Relaxed surfaces of LiTaO3 (Pnma)

Miller indices refer to the conventional cell with roughly a = 5.1 Å, b = 8.8 Å, c = 4.8 Å. A slab's termination, or an adsorbate's site, needn't be the most stable one. Unless it was free, the lattice is the bulk crystal's, which may come from another functional.

A (011) slab (12 Li, 36 O and 12 Ta atoms), relaxed in r2SCAN:
60
Lattice="5.0761 0 0 0 9.7124 0 0 0 27.715" pbc="T T F"
O 3.264 0.04 7.554
O 4.629 5.172 7.615
Li 0.021 6.951 7.749
O 1.393 7.671 8.914
O 1.093 2.845 8.992
Ta 4.807 4.197 9.09
Ta 2.806 9.028 9.069
O 3.561 2.689 9.29
O 4.036 7.487 9.321
Li 5.042 1.389 9.48
Li 2.493 6.337 9.897
O 1.408 0.201 10.149
O 1.088 5.065 10.202
O 4.051 0.008 10.476
Ta 2.244 3.389 10.517
O 3.546 4.867 10.52
Ta 0.283 8.26 10.541
O 1.998 7.667 11.501
O 0.522 2.943 11.608
Li 2.514 0.476 11.77
Li 0.032 5.031 11.833
O 3.07 2.504 12.008
O 4.513 7.497 12.072
O 1.009 0.6 13.071
Ta 4.772 2.035 13.065
O 1.501 5.457 13.08
Ta 2.824 6.887 13.063
O 3.545 0.388 13.418
O 4.039 5.252 13.441
Li 5.038 8.856 13.775
Li 2.5 4.047 13.94
O 1.007 2.803 14.297
O 1.501 7.652 14.274
O 3.547 2.591 14.644
O 4.039 7.446 14.635
Ta 2.234 1.156 14.65
Ta 0.286 6.016 14.652
O 1.975 5.407 15.643
O 0.532 0.687 15.707
Li 5.052 2.715 15.945
Li 2.57 7.872 15.882
O 3.06 0.248 16.107
O 4.536 5.237 16.214
O 1.513 3.183 17.239
Ta 2.821 4.643 17.174
O 1.007 8.036 17.195
Ta 4.782 9.514 17.198
O 3.626 7.839 17.513
O 3.946 2.99 17.566
Li 5.031 6.566 17.819
Li 2.504 1.802 18.235
O 1.023 0.502 18.425
O 1.498 5.417 18.394
Ta 0.268 3.875 18.646
Ta 2.269 8.707 18.625
O 3.631 0.346 18.723
O 3.931 5.233 18.801
Li 2.559 5.952 19.966
O 2.091 7.732 20.1
O 0.726 3.151 20.161

A (011) slab with CO added as an adsorbate (1 C, 24 Li, 73 O and 24 Ta atoms), relaxed in r2SCAN with the first 62 atoms held:
122
Lattice="-10.1521 0 0 -5.0761 -9.7124 0 0 0 27.715" pbc="T T F"
O -11.965 -9.673 6.304
O -6.888 -9.673 6.304
O -10.599 -4.541 6.365
O -5.523 -4.541 6.365
Li -10.131 -2.761 6.499
Li -5.055 -2.761 6.499
O -9.059 -6.868 7.742
O -3.983 -6.868 7.742
O -8.759 -2.042 7.664
O -3.683 -2.042 7.664
Ta -10.421 -5.516 7.84
Ta -5.345 -5.516 7.84
Ta -7.346 -0.684 7.819
Ta -2.27 -0.684 7.819
O -11.667 -7.023 8.04
O -6.591 -7.023 8.04
O -11.192 -2.226 8.071
O -6.116 -2.226 8.071
Li -10.186 -8.323 8.23
Li -5.11 -8.323 8.23
Li -7.659 -3.375 8.647
Li -2.583 -3.375 8.647
O -13.82 -9.511 8.899
O -8.744 -9.511 8.899
O -9.064 -4.648 8.952
O -3.988 -4.648 8.952
O -11.177 -9.704 9.226
O -6.101 -9.704 9.226
Ta -12.984 -6.323 9.267
Ta -7.908 -6.323 9.267
O -11.683 -4.845 9.27
O -6.607 -4.845 9.27
Ta -9.869 -1.452 9.291
Ta -4.793 -1.452 9.291
O -8.154 -2.046 10.251
O -3.078 -2.046 10.251
O -9.63 -6.77 10.358
O -4.554 -6.77 10.358
Li -12.715 -9.236 10.52
Li -7.639 -9.236 10.52
Li -10.121 -4.681 10.583
Li -5.045 -4.681 10.583
O -12.158 -7.208 10.758
O -7.082 -7.208 10.758
O -10.715 -2.216 10.822
O -5.639 -2.216 10.822
O -14.219 -9.112 11.821
O -9.143 -9.112 11.821
Ta -10.456 -7.678 11.815
Ta -5.38 -7.678 11.815
O -8.651 -4.255 11.83
O -3.575 -4.255 11.83
Ta -7.328 -2.825 11.813
Ta -2.252 -2.825 11.813
O -11.683 -9.325 12.168
O -6.607 -9.325 12.168
O -11.19 -4.461 12.191
O -6.114 -4.461 12.191
Li -10.19 -0.856 12.525
Li -5.114 -0.856 12.525
Li -12.728 -5.665 12.69
Li -7.652 -5.665 12.69
O -9.143 -6.912 13.049
O -4.066 -6.911 13.048
O -8.65 -2.061 13.025
O -3.575 -2.06 13.023
Ta -12.993 -8.557 13.4
Ta -7.918 -8.555 13.398
O -11.679 -7.121 13.394
O -6.603 -7.119 13.391
Ta -9.868 -3.697 13.402
Ta -4.792 -3.695 13.404
O -11.189 -2.264 13.385
O -6.113 -2.264 13.386
O -8.18 -4.309 14.396
O -3.105 -4.296 14.401
O -14.694 -9.033 14.452
O -9.617 -9.034 14.455
Li -7.582 -1.853 14.635
Li -2.509 -1.861 14.634
Li -10.176 -6.989 14.699
Li -5.098 -6.994 14.691
O -12.166 -9.45 14.869
O -7.091 -9.438 14.873
O -10.695 -4.48 14.957
O -5.62 -4.474 14.964
Ta -12.413 -5.069 15.93
Ta -7.334 -5.074 15.926
O -9.136 -1.682 15.946
O -4.061 -1.687 15.949
Ta -5.36 -0.207 15.948
Ta -0.287 -0.204 15.947
O -8.643 -6.533 16.005
O -3.566 -6.535 15.99
O -11.284 -6.717 16.318
O -6.203 -6.725 16.301
O -6.52 -1.88 16.263
O -1.444 -1.875 16.254
Li -5.113 -3.158 16.578
Li -10.192 -3.149 16.557
Li -7.631 -7.957 16.851
Li -12.709 -7.943 16.888
O -14.196 -9.215 17.169
O -9.119 -9.217 17.172
O -8.651 -4.298 17.151
O -3.58 -4.318 17.166
Ta -4.815 -5.855 17.404
Ta -9.897 -5.828 17.408
Ta -7.874 -1.01 17.377
Ta -2.796 -1.014 17.378
O -11.587 -9.372 17.471
O -6.51 -9.373 17.472
O -11.294 -4.461 17.529
O -6.222 -4.493 17.553
Li -7.593 -3.763 18.716
Li -2.494 -3.783 18.781
O -4.406 -6.592 18.929
O -8.047 -1.981 18.855
O -2.97 -1.981 18.855
O -9.523 -6.508 18.965
C -12.601 -5.223 20.548
O -12.563 -5.939 21.411

A (011) slab with CO added as an adsorbate (1 C, 24 Li, 73 O and 24 Ta atoms), relaxed in r2SCAN with the first 62 atoms held:
122
Lattice="-10.1521 0 0 -5.0761 -9.7124 0 0 0 27.715" pbc="T T F"
O -11.965 -9.673 6.304
O -6.888 -9.673 6.304
O -10.599 -4.541 6.365
O -5.523 -4.541 6.365
Li -10.131 -2.761 6.499
Li -5.055 -2.761 6.499
O -9.059 -6.868 7.742
O -3.983 -6.868 7.742
O -8.759 -2.042 7.664
O -3.683 -2.042 7.664
Ta -10.421 -5.516 7.84
Ta -5.345 -5.516 7.84
Ta -7.346 -0.684 7.819
Ta -2.27 -0.684 7.819
O -11.667 -7.023 8.04
O -6.591 -7.023 8.04
O -11.192 -2.226 8.071
O -6.116 -2.226 8.071
Li -10.186 -8.323 8.23
Li -5.11 -8.323 8.23
Li -7.659 -3.375 8.647
Li -2.583 -3.375 8.647
O -13.82 -9.511 8.899
O -8.744 -9.511 8.899
O -9.064 -4.648 8.952
O -3.988 -4.648 8.952
O -11.177 -9.704 9.226
O -6.101 -9.704 9.226
Ta -12.984 -6.323 9.267
Ta -7.908 -6.323 9.267
O -11.683 -4.845 9.27
O -6.607 -4.845 9.27
Ta -9.869 -1.452 9.291
Ta -4.793 -1.452 9.291
O -8.154 -2.046 10.251
O -3.078 -2.046 10.251
O -9.63 -6.77 10.358
O -4.554 -6.77 10.358
Li -12.715 -9.236 10.52
Li -7.639 -9.236 10.52
Li -10.121 -4.681 10.583
Li -5.045 -4.681 10.583
O -12.158 -7.208 10.758
O -7.082 -7.208 10.758
O -10.715 -2.216 10.822
O -5.639 -2.216 10.822
O -14.219 -9.112 11.821
O -9.143 -9.112 11.821
Ta -10.456 -7.678 11.815
Ta -5.38 -7.678 11.815
O -8.651 -4.255 11.83
O -3.575 -4.255 11.83
Ta -7.328 -2.825 11.813
Ta -2.252 -2.825 11.813
O -11.683 -9.325 12.168
O -6.607 -9.325 12.168
O -11.19 -4.461 12.191
O -6.114 -4.461 12.191
Li -10.19 -0.856 12.525
Li -5.114 -0.856 12.525
Li -12.728 -5.665 12.69
Li -7.652 -5.665 12.69
O -9.143 -6.911 13.049
O -4.067 -6.91 13.047
O -8.65 -2.061 13.024
O -3.575 -2.059 13.023
Ta -12.993 -8.557 13.4
Ta -7.918 -8.555 13.398
O -11.68 -7.121 13.394
O -6.604 -7.12 13.39
Ta -9.867 -3.697 13.402
Ta -4.792 -3.695 13.404
O -11.189 -2.265 13.385
O -6.113 -2.264 13.385
O -8.179 -4.308 14.397
O -3.104 -4.296 14.401
O -14.694 -9.032 14.453
O -9.618 -9.031 14.455
Li -2.509 -1.858 14.635
Li -7.581 -1.847 14.633
Li -10.177 -6.989 14.7
Li -5.098 -6.995 14.691
O -12.166 -9.458 14.863
O -7.092 -9.439 14.872
O -10.696 -4.481 14.957
O -5.62 -4.472 14.965
Ta -12.412 -5.069 15.929
Ta -7.333 -5.072 15.928
O -9.137 -1.682 15.945
O -4.063 -1.683 15.949
Ta -5.364 -0.205 15.947
Ta -0.286 -0.203 15.947
O -8.643 -6.531 16.005
O -3.565 -6.534 15.988
O -11.284 -6.718 16.322
O -6.203 -6.724 16.298
O -6.52 -1.88 16.263
O -1.445 -1.872 16.257
Li -5.113 -3.155 16.578
Li -10.192 -3.149 16.558
Li -7.629 -7.952 16.854
Li -12.715 -7.928 16.939
O -14.196 -9.216 17.171
O -9.122 -9.212 17.17
O -8.651 -4.298 17.153
O -3.576 -4.315 17.167
Ta -4.813 -5.854 17.401
Ta -9.895 -5.83 17.41
Ta -7.875 -1.011 17.376
Ta -2.799 -1.008 17.377
O -11.589 -9.372 17.472
O -6.511 -9.369 17.471
O -11.292 -4.462 17.531
O -6.222 -4.493 17.555
Li -7.589 -3.762 18.718
Li -2.487 -3.765 18.764
O -4.391 -6.602 18.914
O -8.049 -1.982 18.855
O -2.974 -1.977 18.854
O -9.517 -6.515 18.964
O -12.34 -4.997 20.447
C -12.252 -5.845 21.19

A (011) slab (24 Li, 72 O and 24 Ta atoms), relaxed in r2SCAN with the first 62 atoms held:
120
Lattice="-10.1521 0 0 -5.0761 -9.7124 0 0 0 27.715" pbc="T T F"
O -11.965 -9.673 6.304
O -6.888 -9.673 6.304
O -10.599 -4.541 6.365
O -5.523 -4.541 6.365
Li -10.131 -2.761 6.499
Li -5.055 -2.761 6.499
O -9.059 -6.868 7.742
O -3.983 -6.868 7.742
O -8.759 -2.042 7.664
O -3.683 -2.042 7.664
Ta -10.421 -5.516 7.84
Ta -5.345 -5.516 7.84
Ta -7.346 -0.684 7.819
Ta -2.27 -0.684 7.819
O -11.667 -7.023 8.04
O -6.591 -7.023 8.04
O -11.192 -2.226 8.071
O -6.116 -2.226 8.071
Li -10.186 -8.323 8.23
Li -5.11 -8.323 8.23
Li -7.659 -3.375 8.647
Li -2.583 -3.375 8.647
O -13.82 -9.511 8.899
O -8.744 -9.511 8.899
O -9.064 -4.648 8.952
O -3.988 -4.648 8.952
O -11.177 -9.704 9.226
O -6.101 -9.704 9.226
Ta -12.984 -6.323 9.267
Ta -7.908 -6.323 9.267
O -11.683 -4.845 9.27
O -6.607 -4.845 9.27
Ta -9.869 -1.452 9.291
Ta -4.793 -1.452 9.291
O -8.154 -2.046 10.251
O -3.078 -2.046 10.251
O -9.63 -6.77 10.358
O -4.554 -6.77 10.358
Li -12.715 -9.236 10.52
Li -7.639 -9.236 10.52
Li -10.121 -4.681 10.583
Li -5.045 -4.681 10.583
O -12.158 -7.208 10.758
O -7.082 -7.208 10.758
O -10.715 -2.216 10.822
O -5.639 -2.216 10.822
O -14.219 -9.112 11.821
O -9.143 -9.112 11.821
Ta -10.456 -7.678 11.815
Ta -5.38 -7.678 11.815
O -8.651 -4.255 11.83
O -3.575 -4.255 11.83
Ta -7.328 -2.825 11.813
Ta -2.252 -2.825 11.813
O -11.683 -9.325 12.168
O -6.607 -9.325 12.168
O -11.19 -4.461 12.191
O -6.114 -4.461 12.191
Li -10.19 -0.856 12.525
Li -5.114 -0.856 12.525
Li -12.728 -5.665 12.69
Li -7.652 -5.665 12.69
O -9.143 -6.909 13.047
O -4.067 -6.909 13.047
O -8.652 -2.06 13.023
O -3.575 -2.06 13.023
Ta -12.994 -8.556 13.4
Ta -7.918 -8.555 13.4
O -11.679 -7.12 13.393
O -6.603 -7.12 13.392
Ta -9.866 -3.696 13.402
Ta -4.791 -3.695 13.402
O -11.19 -2.266 13.386
O -6.113 -2.265 13.385
O -8.177 -4.302 14.396
O -3.101 -4.302 14.395
O -14.697 -9.029 14.453
O -9.621 -9.028 14.453
Li -7.583 -1.851 14.632
Li -2.509 -1.854 14.634
Li -10.175 -6.993 14.694
Li -5.098 -6.992 14.694
O -12.169 -9.455 14.864
O -7.094 -9.45 14.868
O -10.692 -4.478 14.963
O -5.617 -4.474 14.964
Ta -12.406 -5.071 15.924
Ta -7.33 -5.071 15.925
O -9.143 -1.679 15.944
O -4.066 -1.679 15.945
Ta -5.369 -0.2 15.947
Ta -0.291 -0.2 15.947
O -8.639 -6.531 15.989
O -3.563 -6.531 15.988
O -11.28 -6.723 16.312
O -6.202 -6.723 16.309
O -6.524 -1.876 16.261
O -1.449 -1.875 16.26
Li -10.195 -3.149 16.568
Li -5.117 -3.149 16.569
Li -12.716 -7.922 16.949
Li -7.636 -7.924 16.932
O -8.652 -4.3 17.149
O -3.576 -4.301 17.148
O -14.201 -9.211 17.171
O -9.126 -9.208 17.17
Ta -9.886 -5.84 17.4
Ta -4.808 -5.841 17.399
Ta -7.88 -1.008 17.374
Ta -2.804 -1.004 17.373
O -11.593 -9.37 17.473
O -6.515 -9.369 17.473
O -11.297 -4.481 17.548
O -6.221 -4.484 17.551
Li -7.591 -3.763 18.721
Li -2.513 -3.761 18.716
O -8.058 -1.983 18.848
O -2.982 -1.981 18.846
O -9.449 -6.555 18.924
O -4.362 -6.561 18.919

A (011) slab (24 Li, 72 O and 24 Ta atoms), relaxed in HSE06+D4 with the first 62 atoms held:
120
Lattice="-10.1521 0 0 -5.0761 -9.7124 0 0 0 27.715" pbc="T T F"
O -11.965 -9.673 6.304
O -6.888 -9.673 6.304
O -10.599 -4.541 6.365
O -5.523 -4.541 6.365
Li -10.131 -2.761 6.499
Li -5.055 -2.761 6.499
O -9.059 -6.868 7.742
O -3.983 -6.868 7.742
O -8.759 -2.042 7.664
O -3.683 -2.042 7.664
Ta -10.421 -5.516 7.84
Ta -5.345 -5.516 7.84
Ta -7.346 -0.684 7.819
Ta -2.27 -0.684 7.819
O -11.667 -7.023 8.04
O -6.591 -7.023 8.04
O -11.192 -2.226 8.071
O -6.116 -2.226 8.071
Li -10.186 -8.323 8.23
Li -5.11 -8.323 8.23
Li -7.659 -3.375 8.647
Li -2.583 -3.375 8.647
O -13.82 -9.511 8.899
O -8.744 -9.511 8.899
O -9.064 -4.648 8.952
O -3.988 -4.648 8.952
O -11.177 -9.704 9.226
O -6.101 -9.704 9.226
Ta -12.984 -6.323 9.267
Ta -7.908 -6.323 9.267
O -11.683 -4.845 9.27
O -6.607 -4.845 9.27
Ta -9.869 -1.452 9.291
Ta -4.793 -1.452 9.291
O -8.154 -2.046 10.251
O -3.078 -2.046 10.251
O -9.63 -6.77 10.358
O -4.554 -6.77 10.358
Li -12.715 -9.236 10.52
Li -7.639 -9.236 10.52
Li -10.121 -4.681 10.583
Li -5.045 -4.681 10.583
O -12.158 -7.208 10.758
O -7.082 -7.208 10.758
O -10.715 -2.216 10.822
O -5.639 -2.216 10.822
O -14.219 -9.112 11.821
O -9.143 -9.112 11.821
Ta -10.456 -7.678 11.815
Ta -5.38 -7.678 11.815
O -8.651 -4.255 11.83
O -3.575 -4.255 11.83
Ta -7.328 -2.825 11.813
Ta -2.252 -2.825 11.813
O -11.683 -9.325 12.168
O -6.607 -9.325 12.168
O -11.19 -4.461 12.191
O -6.114 -4.461 12.191
Li -10.19 -0.856 12.525
Li -5.114 -0.856 12.525
Li -12.728 -5.665 12.69
Li -7.652 -5.665 12.69
O -9.141 -6.918 13.04
O -4.065 -6.918 13.04
O -8.653 -2.069 13.018
O -3.577 -2.069 13.018
Ta -12.994 -8.552 13.382
Ta -7.918 -8.552 13.382
O -11.677 -7.12 13.372
O -6.601 -7.12 13.372
Ta -9.867 -3.692 13.386
Ta -4.791 -3.692 13.386
O -11.193 -2.263 13.364
O -6.117 -2.263 13.364
O -14.688 -9.027 14.437
O -9.612 -9.027 14.437
O -8.193 -4.316 14.374
O -3.117 -4.316 14.374
Li -7.576 -1.821 14.607
Li -2.5 -1.821 14.607
Li -10.175 -7.002 14.677
Li -5.099 -7.002 14.677
O -12.162 -9.447 14.836
O -7.086 -9.447 14.836
O -10.707 -4.454 14.941
O -5.631 -4.454 14.941
Ta -12.412 -5.064 15.898
Ta -7.336 -5.064 15.898
O -9.139 -1.669 15.927
O -4.063 -1.669 15.927
Ta -5.364 -0.194 15.92
Ta -0.288 -0.194 15.92
O -8.642 -6.523 15.977
O -3.566 -6.523 15.977
O -6.519 -1.853 16.228
O -1.443 -1.853 16.228
O -11.284 -6.7 16.274
O -6.208 -6.7 16.274
Li -10.199 -3.138 16.527
Li -5.123 -3.138 16.527
Li -12.715 -7.917 16.892
Li -7.639 -7.917 16.892
O -14.2 -9.209 17.142
O -9.124 -9.209 17.142
O -8.657 -4.296 17.117
O -3.581 -4.296 17.117
Ta -7.876 -0.992 17.341
Ta -2.8 -0.992 17.341
O -11.593 -9.352 17.424
O -6.517 -9.352 17.424
Ta -9.892 -5.824 17.369
Ta -4.816 -5.824 17.369
O -11.304 -4.467 17.505
O -6.228 -4.467 17.505
Li -7.585 -3.739 18.661
Li -2.509 -3.739 18.661
O -8.039 -1.971 18.807
O -2.963 -1.971 18.807
O -9.472 -6.538 18.889
O -4.396 -6.538 18.889

A (011) slab with CO added as an adsorbate (1 C, 24 Li, 73 O and 24 Ta atoms), relaxed in HSE06+D4 with the first 62 atoms held:
122
Lattice="-10.1521 0 0 -5.0761 -9.7124 0 0 0 27.715" pbc="T T F"
O -11.965 -9.673 6.304
O -6.888 -9.673 6.304
O -10.599 -4.541 6.365
O -5.523 -4.541 6.365
Li -10.131 -2.761 6.499
Li -5.055 -2.761 6.499
O -9.059 -6.868 7.742
O -3.983 -6.868 7.742
O -8.759 -2.042 7.664
O -3.683 -2.042 7.664
Ta -10.421 -5.516 7.84
Ta -5.345 -5.516 7.84
Ta -7.346 -0.684 7.819
Ta -2.27 -0.684 7.819
O -11.667 -7.023 8.04
O -6.591 -7.023 8.04
O -11.192 -2.226 8.071
O -6.116 -2.226 8.071
Li -10.186 -8.323 8.23
Li -5.11 -8.323 8.23
Li -7.659 -3.375 8.647
Li -2.583 -3.375 8.647
O -13.82 -9.511 8.899
O -8.744 -9.511 8.899
O -9.064 -4.648 8.952
O -3.988 -4.648 8.952
O -11.177 -9.704 9.226
O -6.101 -9.704 9.226
Ta -12.984 -6.323 9.267
Ta -7.908 -6.323 9.267
O -11.683 -4.845 9.27
O -6.607 -4.845 9.27
Ta -9.869 -1.452 9.291
Ta -4.793 -1.452 9.291
O -8.154 -2.046 10.251
O -3.078 -2.046 10.251
O -9.63 -6.77 10.358
O -4.554 -6.77 10.358
Li -12.715 -9.236 10.52
Li -7.639 -9.236 10.52
Li -10.121 -4.681 10.583
Li -5.045 -4.681 10.583
O -12.158 -7.208 10.758
O -7.082 -7.208 10.758
O -10.715 -2.216 10.822
O -5.639 -2.216 10.822
O -14.219 -9.112 11.821
O -9.143 -9.112 11.821
Ta -10.456 -7.678 11.815
Ta -5.38 -7.678 11.815
O -8.651 -4.255 11.83
O -3.575 -4.255 11.83
Ta -7.328 -2.825 11.813
Ta -2.252 -2.825 11.813
O -11.683 -9.325 12.168
O -6.607 -9.325 12.168
O -11.19 -4.461 12.191
O -6.114 -4.461 12.191
Li -10.19 -0.856 12.525
Li -5.114 -0.856 12.525
Li -12.728 -5.665 12.69
Li -7.652 -5.665 12.69
O -9.14 -6.92 13.041
O -4.063 -6.919 13.039
O -8.651 -2.069 13.02
O -3.576 -2.068 13.018
Ta -12.993 -8.551 13.381
Ta -7.917 -8.551 13.379
O -11.676 -7.12 13.372
O -6.6 -7.119 13.37
Ta -9.868 -3.693 13.385
Ta -4.792 -3.691 13.387
O -11.192 -2.262 13.363
O -6.116 -2.262 13.365
O -14.684 -9.03 14.435
O -9.607 -9.032 14.437
O -8.196 -4.322 14.376
O -3.121 -4.311 14.379
Li -7.575 -1.818 14.608
Li -2.5 -1.82 14.606
Li -10.174 -6.99 14.679
Li -5.097 -6.994 14.673
O -12.159 -9.436 14.844
O -7.084 -9.431 14.845
O -10.709 -4.458 14.933
O -5.633 -4.454 14.94
Ta -12.417 -5.061 15.903
Ta -7.338 -5.068 15.9
O -9.132 -1.67 15.928
O -4.057 -1.676 15.93
Ta -5.355 -0.199 15.923
Ta -0.282 -0.195 15.921
O -8.644 -6.526 15.992
O -3.567 -6.526 15.977
O -6.514 -1.854 16.228
O -1.437 -1.851 16.22
O -11.287 -6.694 16.279
O -6.206 -6.702 16.265
Li -10.196 -3.139 16.514
Li -5.118 -3.147 16.531
Li -7.628 -7.95 16.807
Li -12.706 -7.937 16.827
O -14.192 -9.21 17.14
O -9.116 -9.216 17.143
O -8.655 -4.295 17.121
O -3.582 -4.312 17.134
Ta -7.869 -0.993 17.342
Ta -2.791 -1.002 17.344
O -11.585 -9.353 17.425
O -6.508 -9.357 17.426
Ta -9.902 -5.815 17.378
Ta -4.82 -5.837 17.374
O -6.228 -4.475 17.507
O -11.298 -4.449 17.485
Li -2.484 -3.763 18.734
Li -7.581 -3.737 18.656
O -8.029 -1.968 18.812
O -2.952 -1.973 18.812
O -4.436 -6.563 18.9
O -9.546 -6.494 18.931
C -12.533 -5.19 20.502
O -12.477 -5.892 21.369

A (010) slab (16 Li, 48 O and 16 Ta atoms), relaxed in r2SCAN with the first 44 atoms held:
80
Lattice="6.9186 0 0 0.5298 6.8983 0 0 0 31.8976" pbc="T T F"
Li 0 0 11.699
Li 3.459 0 11.699
Li 0.265 3.449 11.699
Li 3.724 3.449 11.699
O 6.736 1.71 12.568
O 1.956 3.136 12.568
O 3.541 5.159 12.568
O 5.68 6.585 12.568
O 3.248 1.037 13.824
Ta 5.294 1.335 13.824
Ta 1.471 1.727 13.824
O 4.742 3.159 13.824
O 6.972 4.487 13.824
Ta 2.099 4.784 13.824
Ta 5.195 5.176 13.824
O 1.548 6.608 13.824
O 6.736 1.71 15.08
O 1.956 3.136 15.08
O 3.541 5.159 15.08
O 5.68 6.585 15.08
Li 0 0 15.949
Li 3.459 0 15.949
Li 0.265 3.449 15.949
Li 3.724 3.449 15.949
O 1.769 0.313 16.818
O 3.907 1.74 16.818
O 5.493 3.762 16.818
O 0.713 5.189 16.818
O 5.9 0.29 18.074
Ta 2.253 1.722 18.074
Ta 5.349 2.115 18.074
O 0.476 2.412 18.074
O 2.706 3.739 18.074
Ta 5.977 5.171 18.074
Ta 2.155 5.564 18.074
O 4.2 5.861 18.074
O 1.769 0.313 19.329
O 3.907 1.74 19.329
O 5.493 3.762 19.329
O 0.713 5.189 19.329
Li 0 0 20.198
Li 3.459 0 20.198
Li 0.265 3.449 20.198
Li 3.724 3.449 20.198
Li 0.13 0.067 7.536
Li 3.664 0.197 7.831
O 5.701 3.577 8.078
O 0.806 5.178 8.125
O 1.766 0.357 8.264
O 3.613 2.034 8.262
O 5.549 0.263 8.652
O 4.096 5.613 9.094
Ta 5.963 5.088 9.21
Ta 5.282 2.141 9.331
Ta 2.118 5.536 9.471
Ta 2.207 1.746 9.61
O 0.307 2.074 9.751
O 2.421 3.71 9.938
O 5.397 3.775 10.565
O 0.444 5.397 10.584
O 3.951 1.634 10.713
O 1.851 0.155 10.775
O 1.873 3.294 21.122
O 6.692 1.815 21.185
O 3.81 4.95 21.313
O 5.776 6.573 21.332
O 1.833 6.638 21.959
O 3.418 1.375 22.146
Ta 1.517 1.703 22.287
Ta 2.136 4.811 22.426
Ta 5.36 1.308 22.567
Ta 5.21 5.259 22.687
O 7.077 4.734 22.804
O 5.094 3.186 23.246
O 0.111 1.415 23.636
O 1.958 3.092 23.633
O 3.448 5.169 23.773
O 5.472 6.77 23.82
Li 6.979 3.252 24.067
Li 3.595 3.382 24.362

A (021) slab (16 Li, 48 O and 16 Ta atoms), relaxed in r2SCAN with the first 26 atoms held:
80
Lattice="5.0761 0 0 0 12.6741 0 0 0 27.1466" pbc="T T F"
Ta 4.791 11.519 11.388
O 4.049 6.943 11.489
O 1.988 4.709 11.816
O 4.526 4.307 12.179
O 1.511 2.073 12.505
Ta 2.253 10.172 12.606
Li 2.538 0.468 12.785
O 4.049 1.771 12.778
Li 2.538 6.805 12.785
O 1.027 11.838 12.792
Ta 2.823 3.438 12.964
O 3.565 11.536 13.065
O 0.55 9.302 13.392
O 3.088 8.901 13.755
O 1.027 6.666 14.082
Ta 0.285 2.091 14.182
O 1.511 3.757 14.368
Li 0 5.061 14.361
O 3.565 6.365 14.354
Li 0 11.398 14.361
Ta 4.791 8.031 14.541
O 4.049 3.455 14.641
O 1.988 1.221 14.968
O 4.526 0.82 15.331
O 1.511 11.26 15.658
Ta 2.253 6.684 15.758
O 0.52 9.084 6.425
O 4.643 3.596 7.295
Li 4.738 12.039 7.617
O 0.991 0.787 7.874
O 3.469 0.74 7.98
Li 4.982 5.339 7.994
Ta 0.287 8.945 8.139
Ta 4.782 2.17 8.348
O 4.263 7.443 8.552
O 4.569 10.532 8.703
O 1.999 8.496 8.959
O 1.493 5.628 9.317
Ta 2.212 0.944 9.441
O 1.103 2.663 9.626
Li 2.787 10.259 9.622
O 4.018 5.229 9.689
Li 2.536 3.979 9.795
Ta 2.811 6.923 9.833
O 3.546 2.34 9.908
O 0.529 0.257 10.415
O 3.067 12.288 10.521
Ta 0.28 5.567 11.038
O 1.06 10.162 10.975
Li 0.038 2.11 11.205
O 1.472 7.225 11.26
O 3.594 9.792 11.255
Li 0.034 8.586 11.537
Li 2.572 9.617 15.609
Li 2.576 3.419 15.941
O 1.056 8.41 15.891
O 4.01 10.978 15.886
Ta 2.818 12.636 16.108
O 3.598 8.041 16.171
O 0.529 5.915 16.625
O 3.067 5.271 16.731
O 1.008 3.189 17.238
Ta 0.273 11.28 17.314
Li 5.074 1.549 17.351
O 1.48 0.299 17.458
O 3.641 2.866 17.521
Li 0.249 7.943 17.525
Ta 4.75 4.584 17.706
O 4.031 12.575 17.829
O 4.537 9.707 18.187
O 2.031 7.671 18.444
O 1.725 10.76 18.595
Ta 2.244 3.359 18.798
Ta 2.825 9.258 19.007
Li 2.444 0.19 19.153
O 0.93 4.789 19.167
O 3.529 4.742 19.272
Li 2.2 6.163 19.53
O 2.105 1.932 19.851
O 3.058 9.118 20.722

A (101) slab (16 Li, 48 O and 16 Ta atoms), relaxed in r2SCAN with the first 30 atoms held:
80
Lattice="6.9186 0 0 0 8.4988 0 0 0 28.6966" pbc="T T F"
O 0.319 6.374 11.937
Ta 2.364 6.374 12.234
O 0.978 0.869 12.639
Ta 6.242 2.125 12.621
O 0.978 3.38 12.639
O 3.806 5.118 12.609
Ta 5.46 6.374 12.626
O 3.806 7.63 12.609
Ta 2.42 2.125 13.014
O 4.465 2.125 13.311
O 5.945 5.118 14.035
O 5.945 7.63 14.035
O 1.813 6.374 14.058
Li 0.795 0 14.348
Li 4.254 0 14.348
Li 0.795 4.249 14.348
Li 4.254 4.249 14.348
O 6.695 2.125 14.638
O 2.563 0.869 14.662
O 2.563 3.38 14.662
O 4.043 6.374 15.386
Ta 6.088 6.374 15.683
O 4.702 0.869 16.088
Ta 3.048 2.125 16.071
O 4.702 3.38 16.088
O 0.612 5.118 16.058
Ta 2.266 6.374 16.075
O 0.612 7.63 16.058
Ta 6.144 2.125 16.463
O 1.271 2.125 16.76
Li 6.749 4.324 7.265
O 5.625 5.761 7.529
Li 3.462 0.391 7.586
O 2.349 1.738 7.902
O 6.283 2.68 7.851
O 3.316 7.011 8.143
O 1.535 4.59 8.31
O 4.981 0.435 8.762
Ta 5.305 6.956 8.803
O 0.326 7.329 8.916
Ta 1.899 6.349 9.142
Ta 2.221 2.928 9.196
O 4.11 3.354 9.259
Ta 5.665 2.175 9.436
O 0.654 2.194 10.043
O 5.045 6.213 10.5
O 2.177 5.065 10.637
O 2.301 7.576 10.624
Li 0.729 0.289 10.81
Li 4.138 4.282 10.922
Li 3.863 0.324 11.072
O 2.927 2.112 11.161
Li 0.415 4.412 11.216
O 5.739 0.834 11.262
O 5.751 3.421 11.257
O 2.769 5.083 17.435
O 2.757 7.671 17.439
Li 1.174 0.163 17.481
O 5.581 6.361 17.536
Li 4.645 4.573 17.625
Li 4.37 0.033 17.774
Li 0.86 4.538 17.887
O 6.331 0.816 18.059
O 6.207 3.327 18.073
O 3.463 1.964 18.197
O 0.936 6.444 18.653
Ta 2.843 6.425 19.261
O 4.398 7.603 19.438
Ta 6.287 7.177 19.5
Ta 6.609 2.1 19.554
O 1.263 3.079 19.781
Ta 3.203 2.707 19.893
O 3.527 4.684 19.934
O 0.054 0.34 20.386
O 5.192 2.761 20.553
O 6.159 5.987 20.794
O 2.225 6.93 20.846
Li 5.046 4.641 21.11
O 2.883 1.511 21.167
Li 1.759 0.075 21.431
